Relaxed surfaces of Zn4Sb2Te3 (P21212)

Miller indices refer to the conventional cell with roughly a = 5.9 Å, b = 6.2 Å, c = 29.1 Å. A slab's termination, or an adsorbate's site, needn't be the most stable one. Unless it was free, the lattice is the bulk crystal's, which may come from another functional.

A (105) slab (24 Sb, 36 Te and 48 Zn atoms), relaxed in r2SCAN+rVV10:
108
Lattice="6.1743 0 0 0 41.5344 0 0 0 25.265" pbc="T T F"
Te 4.643 18.583 6.927
Te 4.623 14.258 7.007
Te 4.634 9.949 7.121
Te 4.535 22.906 7.061
Te 4.632 5.629 7.249
Te 4.709 27.244 7.399
Sb 5.114 0.953 7.604
Zn 5.833 16.426 7.7
Zn 5.804 20.752 7.706
Sb 0.873 38.966 7.715
Zn 5.84 12.124 7.806
Sb 3.763 31.12 7.813
Sb 2.184 34.841 7.847
Zn 5.843 7.805 7.917
Zn 5.77 24.978 7.893
Zn 5.758 3.444 8.09
Zn 5.675 29.46 8.454
Zn 2.702 37.321 8.543
Zn 3.218 18.59 9.126
Zn 3.229 14.314 9.228
Sb 1.006 41.372 9.18
Zn 3.234 10.032 9.334
Te 1.668 16.458 9.321
Te 1.694 20.756 9.264
Zn 3.211 22.938 9.336
Sb 5.26 37.421 9.308
Zn 3.273 1.501 9.449
Te 1.679 12.177 9.427
Sb 1.967 29.544 9.375
Sb 4.066 33.457 9.38
Zn 3.254 5.777 9.465
Te 1.678 7.901 9.544
Te 1.581 25.035 9.518
Zn 3.14 27.184 9.495
Zn 0.15 34.978 9.493
Te 1.706 3.65 9.641
Te 4.697 18.615 11.343
Te 4.74 14.36 11.429
Zn 0.119 20.693 11.362
Te 4.736 10.096 11.546
Zn 0.114 16.501 11.478
Te 4.813 22.878 11.499
Zn 0.124 12.228 11.579
Te 4.657 1.585 11.748
Te 4.748 5.836 11.666
Zn 0.129 7.971 11.697
Zn 0.136 41.068 11.674
Zn 0.111 3.688 11.756
Zn 0.114 25.117 11.773
Zn 3.106 33.158 11.817
Sb 4.181 26.769 11.935
Sb 2.11 30.717 11.907
Sb 5.299 38.638 11.853
Sb 1 34.695 11.99
Sb 4.088 29.228 13.275
Sb 1.094 37.154 13.33
Sb 2.212 25.285 13.412
Zn 0.019 30.766 13.448
Sb 5.197 33.206 13.358
Zn 3.199 18.701 13.509
Te 1.57 20.804 13.517
Zn 3.202 38.806 13.491
Zn 3.216 14.418 13.568
Te 1.661 16.552 13.599
Zn 3.223 22.855 13.591
Zn 3.211 10.16 13.686
Te 1.649 12.293 13.719
Zn 3.202 5.887 13.787
Te 1.653 8.029 13.836
Te 1.725 41.045 13.765
Zn 3.206 1.696 13.903
Te 1.61 3.774 13.922
Te 4.793 18.739 15.624
Te 4.765 14.488 15.721
Te 4.669 38.888 15.747
Te 4.766 10.212 15.838
Zn 0.167 16.611 15.8
Zn 0.186 20.888 15.816
Zn 3.237 28.945 15.772
Zn 0.053 36.739 15.77
Te 4.755 5.931 15.944
Zn 0.146 12.357 15.931
Sb 0.979 30.466 15.885
Sb 5.054 34.379 15.89
Zn 0.124 40.985 15.929
Te 4.781 1.633 16.001
Zn 0.142 8.074 16.037
Sb 2.173 26.502 15.957
Zn 0.131 3.799 16.139
Sb 4.094 22.551 16.085
Zn 5.79 26.602 16.722
Zn 2.588 34.463 16.811
Zn 2.671 18.944 17.175
Zn 2.756 14.583 17.348
Sb 5.271 29.082 17.417
Zn 2.683 38.945 17.372
Zn 2.753 10.265 17.459
Sb 0.676 32.803 17.452
Zn 2.716 1.637 17.559
Zn 2.746 5.963 17.565
Sb 3.96 24.957 17.55
Sb 2.027 21.436 17.661
Te 1.622 36.679 17.866
Te 1.544 16.76 18.016
Te 1.547 12.44 18.144
Te 1.448 41.017 18.204
Te 1.556 3.806 18.338
Te 1.536 8.13 18.258

A (105) slab (24 Sb, 36 Te and 48 Zn atoms), relaxed in r2SCAN+rVV10:
108
Lattice="6.1743 0 0 0 41.5344 0 0 0 25.265" pbc="T T F"
Te 4.655 18.563 6.888
Te 4.648 14.236 6.991
Te 4.53 22.893 6.997
Te 4.666 9.927 7.127
Te 4.672 5.605 7.277
Te 4.657 27.239 7.351
Sb 5.206 0.941 7.645
Zn 5.852 16.412 7.674
Zn 5.805 20.742 7.653
Zn 5.869 12.107 7.802
Zn 5.742 24.977 7.833
Sb 3.722 31.104 7.829
Sb 2.056 34.777 7.792
Sb 0.906 38.962 7.848
Zn 5.878 7.788 7.933
Zn 5.83 3.44 8.119
Zn 5.633 29.423 8.441
Zn 2.711 37.182 8.553
Zn 3.232 18.579 9.089
Zn 3.256 14.304 9.213
Te 1.695 20.741 9.212
Zn 3.265 10.02 9.341
Te 1.688 16.445 9.293
Zn 3.2 22.926 9.27
Sb 1.074 41.39 9.27
Te 1.709 12.165 9.422
Sb 1.918 29.538 9.376
Sb 3.968 33.459 9.366
Sb 5.24 37.467 9.388
Zn 3.345 1.472 9.468
Zn 3.291 5.767 9.492
Te 1.558 25.02 9.452
Zn 3.102 27.174 9.461
Zn 0.05 34.959 9.479
Te 1.711 7.889 9.562
Te 1.762 3.631 9.682
Te 4.716 18.61 11.303
Zn 0.128 20.696 11.317
Te 4.771 14.357 11.413
Te 4.801 22.87 11.428
Zn 0.142 16.502 11.454
Te 4.768 10.092 11.552
Zn 0.154 12.226 11.574
Te 4.784 5.832 11.693
Zn 0.161 7.968 11.714
Zn 0.076 25.113 11.702
Zn 0.139 41.074 11.73
Te 4.672 1.592 11.799
Zn 0.145 3.679 11.786
Zn 3.006 33.16 11.8
Sb 4.139 26.767 11.891
Sb 2.017 30.709 11.916
Sb 5.261 38.664 11.936
Sb 0.905 34.715 11.987
Sb 2.173 25.259 13.328
Sb 3.992 29.208 13.277
Sb 5.104 33.214 13.349
Sb 1.052 37.156 13.374
Zn 3.232 18.71 13.479
Te 1.585 20.796 13.466
Zn 3.227 22.849 13.535
Zn 6.093 30.763 13.465
Zn 3.248 14.421 13.551
Te 1.696 16.557 13.572
Zn 3.164 38.81 13.563
Zn 3.242 10.163 13.691
Te 1.68 12.296 13.713
Zn 3.229 5.886 13.811
Te 1.713 41.053 13.837
Zn 3.215 1.693 13.948
Te 1.684 8.031 13.852
Te 1.629 3.779 13.962
Te 4.849 18.758 15.583
Te 4.798 14.5 15.703
Te 4.796 10.224 15.843
Zn 0.204 16.622 15.773
Zn 0.258 20.917 15.797
Zn 3.137 28.965 15.786
Zn 0.015 36.749 15.804
Te 4.645 38.903 15.813
Zn 0.178 12.369 15.924
Sb 2.153 26.456 15.877
Sb 0.881 30.464 15.899
Sb 5.005 34.386 15.889
Te 4.776 5.943 15.972
Sb 4.161 22.533 15.995
Zn 0.112 40.997 15.995
Te 4.782 1.647 16.053
Zn 0.169 8.085 16.052
Zn 0.145 3.81 16.176
Zn 5.798 26.741 16.712
Zn 2.546 34.5 16.824
Zn 2.743 18.949 17.146
Zn 2.791 14.6 17.332
Sb 3.993 24.961 17.417
Sb 0.634 32.819 17.436
Zn 2.655 38.946 17.432
Zn 2.782 10.281 17.463
Sb 5.143 29.146 17.473
Zn 2.718 1.647 17.612
Zn 2.765 5.977 17.591
Sb 2.118 21.448 17.62
Te 1.57 36.684 17.914
Te 1.584 16.784 17.988
Te 1.579 12.462 18.138
Te 1.561 8.152 18.274
Te 1.443 41.03 18.268
Te 1.567 3.826 18.377

A (001) slab (8 Sb, 12 Te and 16 Zn atoms), relaxed in r2SCAN+rVV10:
36
Lattice="5.9449 0 0 0 6.1743 0 0 0 42.8786" pbc="T T F"
Sb 4.764 0.839 8.189
Sb 1.181 5.335 8.189
Zn 0 3.087 8.485
Sb 4.015 0.991 10.88
Sb 1.93 5.184 10.88
Zn 2.972 3.087 12.101
Zn 0 0 12.343
Te 1.46 1.645 13.805
Te 4.485 4.529 13.805
Zn 2.972 0 15.235
Zn 0 3.087 15.433
Te 4.437 1.503 16.858
Te 1.508 4.671 16.858
Zn 0 0 18.4
Zn 2.972 3.087 18.37
Te 1.482 1.558 19.913
Te 4.463 4.616 19.913
Zn 2.972 0 21.419
Zn 0 3.087 21.459
Te 4.454 1.529 22.966
Te 1.491 4.645 22.966
Zn 0 0 24.509
Zn 2.972 3.087 24.478
Te 1.465 1.584 26.021
Te 4.48 4.59 26.021
Zn 2.972 0 27.446
Zn 0 3.087 27.643
Te 4.433 1.442 29.074
Te 1.512 4.732 29.074
Zn 2.972 3.087 30.536
Zn 0 0 30.777
Sb 1.042 2.096 31.998
Sb 4.903 4.078 31.998
Zn 2.972 0 34.393
Sb 1.791 2.248 34.689
Sb 4.154 3.927 34.689

A (015) slab (24 Sb, 36 Te and 48 Zn atoms), relaxed in r2SCAN+rVV10 with the first 49 atoms held:
108
Lattice="5.9449 0 0 0 42.3628 0 0 0 27.5594" pbc="T T F"
Zn 0 10.148 11.416
Zn 0 14.429 11.368
Zn 2.972 27.138 11.368
Sb 4.917 32.682 11.447
Zn 0 5.802 11.532
Te 4.464 7.976 11.452
Zn 0 1.465 11.639
Te 4.454 3.635 11.564
Te 4.426 37.258 11.733
Te 4.481 41.638 11.658
Sb 1.042 25.391 11.806
Zn 0 39.431 11.81
Sb 1.931 29.434 12.011
Zn 0 35.051 11.963
Sb 4.903 26.809 13.138
Zn 2.972 21.193 13.186
Zn 2.972 16.813 13.339
Sb 4.014 30.853 13.344
Te 1.453 18.986 13.417
Zn 2.972 12.416 13.51
Te 1.509 14.606 13.491
Zn 2.972 8.079 13.617
Te 1.481 10.246 13.586
Zn 2.972 3.734 13.734
Te 1.491 5.905 13.697
Sb 1.944 23.561 13.703
Te 1.464 1.582 13.826
Zn 0 29.106 13.781
Zn 2.972 41.815 13.781
Zn 2.972 37.43 13.94
Te 1.519 39.644 13.975
Sb 1.028 35.714 14.295
Sb 4 25.03 15.083
Te 4.492 21.1 15.403
Zn 0 23.313 15.438
Zn 0 14.647 15.644
Te 4.436 16.798 15.552
Zn 0 18.928 15.596
Zn 2.972 31.637 15.596
Te 4.464 12.475 15.68
Sb 4.917 37.182 15.675
Te 4.454 8.134 15.792
Zn 0 10.301 15.76
Te 4.481 3.775 15.886
Zn 0 5.965 15.867
Zn 0 1.568 16.038
Sb 1.042 29.891 16.034
Te 4.426 41.757 15.961
Zn 0 39.55 16.191
Sb 0.976 20.478 7.298
Zn 2.772 22.351 7.63
Sb 1.963 24.834 7.666
Sb 5.119 22.143 8.782
Te 1.279 14.455 8.996
Te 1.268 10.108 9.085
Te 1.264 5.775 9.196
Te 1.273 1.444 9.31
Sb 3.826 25.926 9.269
Sb 2.031 19.023 9.426
Te 1.224 39.506 9.444
Zn 2.691 16.497 9.549
Zn 0.078 24.557 9.476
Te 1.323 35.144 9.647
Zn 2.474 12.284 9.704
Zn 2.471 7.952 9.82
Zn 2.469 3.626 9.924
Sb 0.827 31.034 9.965
Zn 2.476 41.662 10.048
Zn 2.445 37.382 10.125
Zn 2.588 32.958 10.261
Sb 4.056 20.547 10.823
Zn 0.077 18.875 11.173
Te 4.584 16.624 11.295
Te 4.443 12.301 11.369
Sb 2.011 34.009 16.289
Sb 4.873 31.26 17.393
Zn 2.982 25.725 17.46
Zn 5.637 33.781 17.529
Zn 3.02 21.273 17.639
Te 1.492 23.45 17.615
Te 1.542 19.055 17.687
Te 1.526 14.705 17.774
Zn 3.042 16.878 17.82
Sb 3.845 35.664 17.783
Te 1.532 10.369 17.886
Zn 3.042 12.542 17.93
Te 1.541 6.043 17.993
Zn 3.046 8.209 18.049
Sb 1.892 28.083 17.975
Te 1.668 1.766 18.072
Zn 3.124 3.934 18.141
Zn 3.135 41.852 18.321
Sb 0.874 40.54 18.444
Zn 5.508 27.798 19.148
Zn 5.466 23.35 19.236
Zn 5.509 19.057 19.331
Zn 5.52 14.721 19.45
Sb 3.753 29.722 19.453
Zn 5.522 10.388 19.562
Zn 5.547 6.041 19.69
Zn 5.664 1.694 19.795
Te 4.315 25.569 19.752
Te 4.265 21.215 19.965
Te 4.327 16.904 20.109
Te 4.324 12.574 20.221
Sb 4.966 41.575 20.197
Te 4.338 8.231 20.334
Te 4.391 3.861 20.439

A (110) slab (24 Sb, 36 Te and 48 Zn atoms), relaxed in r2SCAN+rVV10 with the first 36 atoms held:
108
Lattice="8.5711 0 0 0 29.0094 0 0 0 26.4041" pbc="T T F"
Sb 2.399 3.945 11.423
Sb 1.748 1.31 12.049
Te 2.423 22.14 12.036
Zn 4.61 5.191 12.125
Zn 0.324 5.38 12.125
Te 2.455 9.924 12.081
Zn 4.61 11.437 12.125
Zn 0.324 11.464 12.125
Te 2.461 16.032 12.111
Te 6.759 16.032 12.138
Zn 4.61 17.545 12.125
Zn 0.324 17.572 12.125
Zn 4.61 23.63 12.125
Zn 0.324 23.819 12.125
Sb 7.472 1.31 12.2
Te 6.765 9.924 12.168
Te 6.797 22.14 12.213
Sb 6.821 3.945 12.826
Sb 4.588 27.7 13.55
Te 4.601 6.87 14.225
Sb 3.987 25.064 14.224
Zn 2.548 0.205 14.266
Te 0.496 6.87 14.307
Zn 6.834 8.302 14.266
Zn 2.548 8.498 14.266
Te 0.419 12.978 14.272
Te 4.677 12.978 14.26
Zn 2.548 14.525 14.266
Zn 6.834 14.485 14.266
Te 0.449 19.086 14.277
Te 4.647 19.086 14.255
Zn 6.834 20.512 14.266
Zn 2.548 20.708 14.266
Sb 1.11 25.064 14.308
Zn 6.834 28.804 14.266
Sb 0.508 27.7 14.982
Sb 6.399 4.081 7.008
Te 2.433 9.784 7.649
Te 6.707 9.848 7.597
Te 2.452 15.926 7.646
Te 6.721 15.909 7.635
Te 6.609 21.845 7.585
Te 2.313 22.155 7.683
Sb 3.113 1.291 8.067
Zn 4.488 5.178 8.299
Zn 4.553 23.253 8.278
Zn 8.379 4.853 8.436
Zn 0.292 11.032 8.358
Zn 4.563 11.045 8.361
Zn 0.292 17.125 8.365
Zn 4.596 17.151 8.38
Zn 0.063 23.259 8.371
Sb 5.784 1.807 8.45
Sb 2.238 3.896 8.59
Sb 0.124 27.608 8.734
Zn 2.407 20.651 9.829
Zn 2.409 8.416 9.892
Zn 6.714 8.597 9.894
Zn 2.46 14.564 9.89
Zn 6.745 14.578 9.896
Zn 6.709 20.704 9.943
Te 0.18 6.94 9.979
Te 0.311 13.02 9.996
Te 4.605 13.02 10.011
Te 0.271 19.118 9.996
Te 4.572 19.136 10.023
Sb 5.267 25.061 10.028
Sb 8.121 25.177 10.015
Zn 2.136 28.656 10.014
Zn 6.838 28.886 10.005
Te 4.626 6.982 10.111
Sb 4.542 27.683 10.68
Sb 6.872 4.05 15.709
Sb 3.434 1.431 16.34
Sb 6.257 1.386 16.271
Te 6.849 9.971 16.322
Te 6.882 22.167 16.317
Zn 0.666 5.146 16.385
Zn 4.621 5.34 16.445
Te 2.572 9.977 16.42
Te 2.56 16.058 16.404
Te 6.843 16.069 16.369
Zn 4.748 23.748 16.416
Zn 0.418 11.504 16.488
Zn 4.708 11.517 16.493
Zn 0.422 17.603 16.487
Zn 4.698 17.61 16.477
Te 2.63 22.142 16.531
Zn 0.484 23.726 16.486
Sb 2.699 3.868 17.457
Sb 0.694 27.659 17.831
Zn 6.932 7.98 17.935
Zn 2.619 7.903 17.982
Zn 2.563 14.053 18.029
Zn 6.847 14.085 18.017
Zn 6.86 20.192 17.981
Zn 3.172 28.469 18.038
Zn 2.618 20.079 18.075
Sb 5.747 25.353 18.335
Zn 6.985 28.853 18.251
Te 0.449 6.674 18.622
Te 4.816 6.797 18.717
Te 0.408 12.85 18.745
Te 0.415 18.951 18.746
Sb 8.522 25.089 18.658
Te 4.716 12.855 18.754
Te 4.778 18.902 18.769
Sb 5.09 27.697 19.577

A (111) slab (24 Sb, 36 Te and 48 Zn atoms), relaxed in r2SCAN+rVV10 with the first 36 atoms held:
108
Lattice="8.5711 0 0 4.1234 29.3238 0 0 0 26.5441" pbc="T T F"
Te 4.601 5.239 11.377
Te 10.994 20.664 11.441
Te 9.067 5.227 11.458
Zn 6.834 6.649 11.626
Te 6.797 20.638 11.617
Zn 2.548 6.843 11.655
Zn 4.61 22.126 11.747
Zn 8.895 22.313 11.774
Te 4.677 11.276 12.303
Te 8.99 11.274 12.315
Sb 6.846 2.129 12.414
Zn 2.548 12.805 12.535
Zn 6.834 12.766 12.529
Sb 10.319 28.754 12.649
Sb 7.472 28.732 12.798
Te 4.647 17.319 13.19
Te 9.02 17.316 13.212
Zn 0.487 3.259 13.29
Zn 4.772 3.446 13.318
Zn 6.834 18.728 13.41
Zn 11.119 18.922 13.438
Sb 2.698 1.924 13.803
Sb 4.588 25.944 13.751
Te 6.902 7.947 13.939
Te 2.642 7.935 14.025
Sb 3.987 23.238 14.033
Sb 9.681 23.226 14.116
Zn 9.058 9.438 14.203
Zn 4.772 9.465 14.206
Zn 6.834 26.932 14.621
Zn 11.119 27.338 14.681
Te 2.636 13.982 14.887
Te 6.908 13.985 14.86
Zn 4.772 15.508 15.099
Zn 9.058 15.481 15.095
Sb 9.079 25.735 15.167
Te 8.958 5.478 7.096
Te 6.63 21.104 7.124
Te 4.64 5.38 7.156
Te 10.842 21.375 7.303
Te 4.682 11.823 7.896
Te 8.939 11.829 7.888
Zn 2.529 6.617 7.995
Zn 6.783 6.572 7.998
Zn 4.536 22.303 7.957
Zn 8.62 22.392 8.113
Sb 5.801 29.31 8.133
Sb 11.577 29.27 8.399
Zn 2.525 12.912 8.794
Zn 6.811 12.954 8.812
Te 4.586 17.921 8.791
Te 8.845 17.878 8.756
Sb 8.544 26.68 8.946
Zn 10.976 19.352 9.059
Zn 4.48 3.672 9.161
Zn 8.998 3.929 9.178
Zn 6.729 19.379 9.169
Sb 6.862 2.419 9.6
Sb 2.339 2.129 9.744
Te 6.826 8.51 9.738
Te 2.531 8.58 9.701
Zn 4.7 10.11 9.87
Zn 8.947 10.125 9.867
Sb 5.215 23.919 9.913
Sb 8.056 24.118 10.005
Zn 10.624 27.527 10.298
Zn 6.643 27.835 10.431
Te 2.503 14.658 10.686
Te 6.794 14.679 10.721
Zn 4.627 16.246 10.709
Zn 8.942 16.258 10.719
Sb 4.422 26.408 10.933
Te 9.054 4.681 15.578
Te 6.882 20.156 15.647
Te 4.937 4.605 15.703
Zn 2.71 6.071 15.944
Te 11.251 20.11 15.883
Zn 6.964 6.253 15.964
Zn 9.065 21.658 16.146
Zn 4.792 21.847 16.145
Te 4.782 10.666 16.549
Te 9.06 10.665 16.535
Sb 2.833 1.498 16.618
Zn 2.632 12.164 16.815
Zn 6.919 12.18 16.811
Sb 6.217 28.149 16.87
Zn 5.339 2.277 16.952
Zn 6.908 18.073 17.04
Sb 11.953 28.261 16.989
Zn 0.467 2.574 17.085
Zn 2.66 17.93 17.108
Te 4.821 16.641 17.577
Te 9.033 16.677 17.55
Zn 4.811 8.443 17.867
Zn 9.112 8.453 17.864
Sb 9.264 25.271 17.977
Sb 7.237 1.331 18.402
Te 2.672 7.114 18.372
Te 6.966 7.172 18.432
Zn 11.746 26.031 18.393
Sb 8.557 22.616 18.516
Sb 5.724 22.703 18.467
Zn 6.96 26.326 18.611
Zn 4.799 14.348 18.794
Zn 9.053 14.389 18.778
Te 2.629 13.116 19.297
Te 6.938 13.075 19.314
Sb 5.087 25.045 19.811

A (111) slab (24 Sb, 36 Te and 48 Zn atoms), relaxed in r2SCAN+rVV10 with the first 36 atoms held:
108
Lattice="8.5711 0 0 4.1234 29.3238 0 0 0 26.5441" pbc="T T F"
Te 4.601 5.239 11.377
Te 10.994 20.664 11.441
Te 9.067 5.227 11.458
Zn 6.834 6.649 11.626
Te 6.797 20.638 11.617
Zn 2.548 6.843 11.655
Zn 4.61 22.126 11.747
Zn 8.895 22.313 11.774
Te 4.677 11.276 12.303
Te 8.99 11.274 12.315
Sb 6.846 2.129 12.414
Zn 2.548 12.805 12.535
Zn 6.834 12.766 12.529
Sb 10.319 28.754 12.649
Sb 7.472 28.732 12.798
Te 4.647 17.319 13.19
Te 9.02 17.316 13.212
Zn 0.487 3.259 13.29
Zn 4.772 3.446 13.318
Zn 6.834 18.728 13.41
Zn 11.119 18.922 13.438
Sb 2.698 1.924 13.803
Sb 4.588 25.944 13.751
Te 6.902 7.947 13.939
Te 2.642 7.935 14.025
Sb 3.987 23.238 14.033
Sb 9.681 23.226 14.116
Zn 9.058 9.438 14.203
Zn 4.772 9.465 14.206
Zn 6.834 26.932 14.621
Zn 11.119 27.338 14.681
Te 2.636 13.982 14.887
Te 6.908 13.985 14.86
Zn 4.772 15.508 15.099
Zn 9.058 15.481 15.095
Sb 9.079 25.735 15.167
Te 8.944 5.482 7.106
Te 6.662 21.116 7.137
Te 4.626 5.4 7.152
Te 10.883 21.368 7.295
Te 4.683 11.826 7.894
Te 8.939 11.832 7.887
Zn 2.511 6.62 7.996
Zn 6.775 6.576 7.994
Zn 4.566 22.317 7.961
Zn 8.671 22.37 8.119
Sb 5.713 29.281 8.157
Sb 7.337 0.002 8.334
Zn 2.525 12.911 8.791
Zn 6.811 12.953 8.81
Te 4.6 17.919 8.789
Te 8.857 17.878 8.755
Zn 4.552 3.678 9.149
Zn 10.991 19.345 9.063
Sb 8.603 26.672 9.096
Zn 8.944 3.91 9.192
Zn 6.742 19.375 9.174
Sb 2.349 2.19 9.479
Sb 6.829 2.439 9.588
Te 6.823 8.514 9.739
Te 2.528 8.584 9.704
Zn 4.698 10.107 9.867
Zn 8.944 10.121 9.865
Sb 5.219 23.93 9.925
Sb 8.062 24.104 10.001
Zn 10.746 27.617 10.284
Zn 6.663 27.867 10.424
Te 2.509 14.659 10.685
Te 6.8 14.679 10.719
Zn 4.635 16.241 10.708
Zn 8.948 16.254 10.718
Sb 4.465 26.427 10.931
Te 9.051 4.682 15.578
Te 6.877 20.157 15.646
Te 4.937 4.611 15.702
Zn 2.708 6.07 15.947
Te 11.249 20.115 15.877
Zn 6.964 6.256 15.964
Zn 9.058 21.652 16.152
Zn 4.792 21.852 16.151
Te 9.06 10.667 16.537
Sb 2.825 1.502 16.618
Te 4.783 10.667 16.551
Zn 2.632 12.163 16.818
Zn 6.919 12.179 16.813
Zn 5.336 2.281 16.942
Sb 6.216 28.151 16.868
Zn 6.903 18.073 17.039
Sb 11.951 28.254 16.99
Zn 0.456 2.576 17.082
Zn 2.655 17.935 17.104
Te 4.816 16.647 17.577
Te 9.029 16.683 17.55
Zn 4.81 8.444 17.869
Zn 9.112 8.455 17.866
Sb 9.256 25.267 17.979
Sb 7.229 1.323 18.392
Te 2.671 7.118 18.376
Te 6.966 7.174 18.433
Zn 11.74 26.022 18.389
Sb 8.56 22.607 18.525
Sb 5.723 22.684 18.48
Zn 6.952 26.327 18.603
Zn 4.798 14.352 18.794
Zn 9.051 14.393 18.777
Te 2.627 13.123 19.3
Te 6.937 13.083 19.316
Sb 5.084 25.037 19.8
